Relaxed point defects in Y2WO6 (P2/c)

Each is one defect in a periodic cell, named by the atoms that it adds and removes. Nearby atoms may have rearranged, and its site needn't be the most stable one. Unless it was free, the lattice is the bulk crystal's, which may come from another functional.

One W vacancy (O48W7Y16), relaxed in r2SCAN:
71
Lattice="7.6214 -5.3386 0.0005 7.6214 5.3386 0.0005 -18.0797 0 11.0023" pbc="T T T"
O 6.395 -3.446 0.538
O 6.469 1.83 0.534
O 2.527 0.039 0.763
O 10.097 0.066 0.772
Y 5.115 3.649 0.845
Y 5.079 -1.639 0.868
O 3.021 -2.518 1.143
O 3.025 2.827 1.149
W 1.371 -1.348 1.233
O -0.39 -0.772 1.181
W 8.974 -1.361 1.25
O 7.222 -0.788 1.252
O 0.932 -2.754 2.502
O -2.83 -0.209 2.493
O 4.808 -0.212 2.56
Y -0.716 0.944 2.641
O 0.944 2.59 2.55
Y 3.098 -4.096 2.744
Y 6.896 0.932 2.771
Y 3.104 1.248 2.753
O 1.389 -0.208 2.932
O 5.239 -2.759 3.021
O 9.022 -0.195 2.999
O 5.297 2.61 2.974
W -2.77 -1.304 4.246
O -1.013 -0.718 4.227
O 3.1 -2.473 4.327
W 4.822 -1.371 4.302
O 3.223 2.91 4.284
O 6.58 -0.822 4.358
Y 1.008 -1.686 4.551
O -3.819 0.174 4.747
Y 1.126 3.736 4.723
O 3.72 0.071 4.776
O -0.115 1.7 4.924
O -0.321 -3.482 4.957
O -2.541 -1.779 6.028
O -0.065 0.981 6.048
O -2.623 3.294 6.029
O 0.993 0.164 6.079
O -6.388 0.148 6.259
Y -3.946 -3.608 6.363
Y -4.233 1.686 6.355
O -5.776 -2.539 6.534
O -6.132 2.724 6.591
O -9.458 0.698 6.692
W -7.753 1.354 6.746
O -11.949 0.213 7.992
O -4.118 0.2 8.002
O -8.161 2.688 8.024
O -8.054 -2.374 8.225
Y -5.92 -1.275 8.217
Y -9.851 -0.988 8.22
Y -6.1 4.182 8.313
Y -2.145 -1.014 8.404
O -7.65 0.208 8.42
O -3.763 -2.63 8.533
O -3.844 2.721 8.471
O -0.233 0.008 8.628
O -10.089 0.698 9.756
W -11.83 1.31 9.774
W -4.221 1.345 9.766
O -5.916 2.503 9.848
O -5.847 -2.862 9.876
O -2.49 0.778 9.876
Y -7.942 -3.742 10.085
Y -7.96 1.595 10.146
O -12.972 -0.101 10.248
O -5.336 -0.082 10.202
O -9.33 -1.898 10.499
O -9.319 3.399 10.489
